Relaxed surfaces of La2Mo2O9 (P-1)

Miller indices refer to the conventional cell with roughly a = 7.0 Å, b = 7.3 Å, c = 7.3 Å, alpha = 71.2°, beta = 84.9°, gamma = 83.4°. A slab's termination, or an adsorbate's site, needn't be the most stable one. Unless it was free, the lattice is the bulk crystal's, which may come from another functional.

A (100) slab with OH added as an adsorbate (1 H, 8 La, 8 Mo and 37 O atoms, net moment 1 μB), relaxed in r2SCAN+U with the first 14 atoms held:
54
Lattice="7.2467 0 0 2.3514 6.9317 0 0 0 29.9101" pbc="T T F"
O 3.602 3.548 6.67
O 4.366 6.275 6.896
O 4.838 0.231 7.416
La 2.776 1.537 7.77
Mo 3.612 4.944 7.769
O 1.995 5.753 8.011
O 7.504 1.673 8.199
Mo 5.989 0.787 8.643
O 2.471 3.467 9.077
O 4.803 4.795 9.126
O 4.944 2.128 9.159
La 7.624 4.356 9.469
O 2.693 0.851 10.107
O 8.28 6.721 10.138
La 3.851 3.388 11.027
O 6.594 2.857 11.241
O 6.162 5.528 11.402
O 1.525 4.222 11.526
Mo 2.808 0.026 11.666
O 3.51 6.253 11.833
O 4.26 1.105 12.321
O 1.976 1.938 12.626
Mo 7.692 2.931 12.655
La 8.414 6.37 12.653
O 4.422 3.813 13.537
O 6.774 1.637 13.595
O 5.214 6.443 13.818
O 7.622 4.248 13.877
La 3.582 1.703 14.735
Mo 4.346 5.127 14.765
O 2.795 6.114 14.759
O 5.387 0.022 15.05
O 1.204 1.876 15.539
Mo 6.846 1.091 15.719
O 3.268 3.863 15.901
O 5.768 2.436 16.109
O 5.494 5.168 16.14
La 8.25 4.75 16.393
O 7.026 0.141 17.207
O 3.375 1.225 17.177
La 4.499 3.722 17.979
O 7.334 3.341 18.268
O 2.364 4.585 18.406
O 7.034 6.023 18.36
Mo 3.588 0.436 18.735
O 5.338 1.59 18.964
O 4.445 6.48 19.156
O 2.94 2.319 19.513
Mo 1.269 3.203 19.628
La 9.193 6.66 19.621
O 7.777 1.832 20.477
O 4.476 0.411 20.638
O 8.44 4.551 20.757
H 4.259 1.229 21.103

A (100) slab with O added as an adsorbate (8 La, 8 Mo and 37 O atoms, net moment 2 μB), relaxed in r2SCAN+U with the first 14 atoms held:
53
Lattice="7.2467 0 0 2.3514 6.9317 0 0 0 29.9101" pbc="T T F"
O 3.602 3.548 6.67
O 4.366 6.275 6.896
O 4.838 0.231 7.416
La 2.776 1.537 7.77
Mo 3.612 4.944 7.769
O 1.995 5.753 8.011
O 7.504 1.673 8.199
Mo 5.989 0.787 8.643
O 2.471 3.467 9.077
O 4.803 4.795 9.126
O 4.944 2.128 9.159
La 7.624 4.356 9.469
O 2.693 0.851 10.107
O 8.28 6.721 10.138
La 3.845 3.38 11.03
O 6.597 2.848 11.244
O 6.16 5.532 11.416
O 1.516 4.237 11.523
Mo 2.802 0.029 11.669
O 3.498 6.283 11.837
O 4.264 1.11 12.322
O 2 1.975 12.602
Mo 7.696 2.941 12.655
La 8.408 6.373 12.657
O 4.429 3.829 13.544
O 6.812 1.631 13.6
O 5.184 6.467 13.821
O 7.632 4.251 13.886
La 3.593 1.723 14.723
Mo 4.352 5.136 14.78
O 2.782 6.098 14.796
O 5.387 0.033 15.029
O 1.219 1.851 15.558
Mo 6.848 1.1 15.716
O 3.281 3.872 15.914
O 5.779 2.459 16.082
O 5.505 5.197 16.151
La 8.26 4.787 16.408
O 3.432 1.244 17.143
O 6.968 0.144 17.209
La 4.526 3.699 17.987
O 7.309 3.357 18.28
O 2.356 4.58 18.429
O 6.997 6.033 18.474
Mo 3.529 0.482 18.729
O 5.327 1.582 19.01
O 4.366 6.542 19.082
O 2.949 2.33 19.481
Mo 1.255 3.236 19.628
La 9.177 6.686 19.644
O 7.827 1.834 20.468
O 4.344 0.44 20.615
O 8.403 4.575 20.763

A (100) slab with O added as an adsorbate (8 La, 8 Mo and 37 O atoms), relaxed in r2SCAN+U with the first 14 atoms held:
53
Lattice="7.2467 0 0 2.3514 6.9317 0 0 0 29.9101" pbc="T T F"
O 3.602 3.548 6.67
O 4.366 6.275 6.896
O 4.838 0.231 7.416
La 2.776 1.537 7.77
Mo 3.612 4.944 7.769
O 1.995 5.753 8.011
O 7.504 1.673 8.199
Mo 5.989 0.787 8.643
O 2.471 3.467 9.077
O 4.803 4.795 9.126
O 4.944 2.128 9.159
La 7.624 4.356 9.469
O 2.693 0.851 10.107
O 8.28 6.721 10.138
La 3.843 3.384 11.032
O 6.599 2.845 11.235
O 6.158 5.531 11.414
O 1.516 4.239 11.52
Mo 2.802 0.029 11.668
O 3.498 6.28 11.843
O 4.262 1.104 12.328
O 1.999 1.974 12.596
Mo 7.691 2.934 12.651
La 8.405 6.368 12.658
O 4.424 3.827 13.543
O 6.806 1.628 13.592
O 5.188 6.459 13.823
O 7.619 4.251 13.874
La 3.598 1.713 14.733
Mo 4.347 5.135 14.778
O 2.783 6.1 14.811
O 5.398 0.028 15.053
O 1.224 1.871 15.539
Mo 6.858 1.106 15.727
O 3.27 3.848 15.901
O 5.778 2.464 16.08
O 5.477 5.195 16.165
La 8.237 4.757 16.388
O 7.026 0.209 17.239
O 3.474 1.217 17.17
La 4.447 3.679 17.97
O 7.276 3.344 18.285
O 7.096 6.04 18.344
O 2.335 4.618 18.385
Mo 3.609 0.407 18.739
O 4.486 6.424 19.165
O 5.316 1.57 19.256
O 2.875 2.332 19.365
Mo 1.234 3.192 19.623
La 9.236 6.607 19.647
O 4.697 0.825 20.366
O 7.812 1.81 20.489
O 8.437 4.549 20.756

A (100) slab with O added as an adsorbate (8 La, 8 Mo and 37 O atoms, net moment 2 μB), relaxed in r2SCAN+U with the first 14 atoms held:
53
Lattice="7.2467 0 0 2.3514 6.9317 0 0 0 29.9101" pbc="T T F"
O 3.602 3.548 6.67
O 4.366 6.275 6.896
O 4.838 0.231 7.416
La 2.776 1.537 7.77
Mo 3.612 4.944 7.769
O 1.995 5.753 8.011
O 7.504 1.673 8.199
Mo 5.989 0.787 8.643
O 2.471 3.467 9.077
O 4.803 4.795 9.126
O 4.944 2.128 9.159
La 7.624 4.356 9.469
O 2.693 0.851 10.107
O 8.28 6.721 10.138
La 3.855 3.388 11.029
O 6.592 2.854 11.238
O 6.16 5.527 11.405
O 1.523 4.221 11.525
Mo 2.806 0.026 11.667
O 3.507 6.252 11.825
O 4.259 1.105 12.321
O 1.976 1.941 12.623
Mo 7.693 2.932 12.649
La 8.413 6.372 12.65
O 4.423 3.817 13.54
O 6.78 1.634 13.592
O 5.196 6.452 13.819
O 7.624 4.244 13.878
La 3.577 1.704 14.742
Mo 4.338 5.126 14.772
O 2.784 6.124 14.752
O 5.374 0.019 15.035
O 1.206 1.86 15.549
Mo 6.845 1.08 15.7
O 3.256 3.887 15.896
O 5.784 2.441 16.08
O 5.501 5.168 16.135
La 8.22 4.754 16.377
O 6.989 0.126 17.196
O 3.427 1.349 17.187
La 4.521 3.65 17.98
O 7.221 3.366 18.293
O 2.307 4.543 18.415
O 7.027 6.016 18.376
Mo 3.579 0.434 18.712
O 4.386 6.482 19.032
O 5.25 1.53 19.121
O 2.877 2.427 19.489
Mo 1.165 3.289 19.645
La 9.221 6.7 19.589
O 7.791 1.87 20.497
O 3.883 0.805 20.611
O 8.302 4.665 20.738

A (100) slab (8 La, 8 Mo and 36 O atoms), relaxed in r2SCAN+U with the first 14 atoms held:
52
Lattice="7.2467 0 0 2.3514 6.9317 0 0 0 29.9101" pbc="T T F"
O 3.602 3.548 6.67
O 4.366 6.275 6.896
O 4.838 0.231 7.416
La 2.776 1.537 7.77
Mo 3.612 4.944 7.769
O 1.995 5.753 8.011
O 7.504 1.673 8.199
Mo 5.989 0.787 8.643
O 2.471 3.467 9.077
O 4.803 4.795 9.126
O 4.944 2.128 9.159
La 7.624 4.356 9.469
O 2.693 0.851 10.107
O 8.28 6.721 10.138
La 3.85 3.39 11.031
O 6.599 2.85 11.23
O 6.152 5.527 11.409
O 1.526 4.227 11.523
Mo 2.805 0.032 11.667
O 3.504 6.267 11.844
O 4.267 1.093 12.331
O 1.996 1.945 12.612
Mo 7.697 2.919 12.643
La 8.407 6.364 12.656
O 4.392 3.822 13.536
O 6.807 1.619 13.579
O 5.201 6.437 13.828
O 7.612 4.236 13.87
La 3.6 1.693 14.752
Mo 4.31 5.139 14.764
O 2.765 6.113 14.795
O 5.39 0.033 15.078
O 1.256 1.795 15.561
Mo 6.852 1.094 15.739
O 3.233 3.831 15.884
O 5.856 2.532 15.998
O 5.407 5.206 16.178
La 8.154 4.663 16.377
O 6.97 0.279 17.301
O 3.727 1.336 17.269
La 4.382 3.703 17.936
O 7.064 5.931 18.246
O 7.198 3.262 18.288
O 2.285 4.586 18.33
Mo 3.663 0.338 18.764
O 4.501 6.377 19.206
O 2.762 2.298 19.395
Mo 1.147 3.11 19.641
La 9.227 6.518 19.635
O 4.812 0.893 19.993
O 7.64 1.779 20.513
O 8.406 4.506 20.74
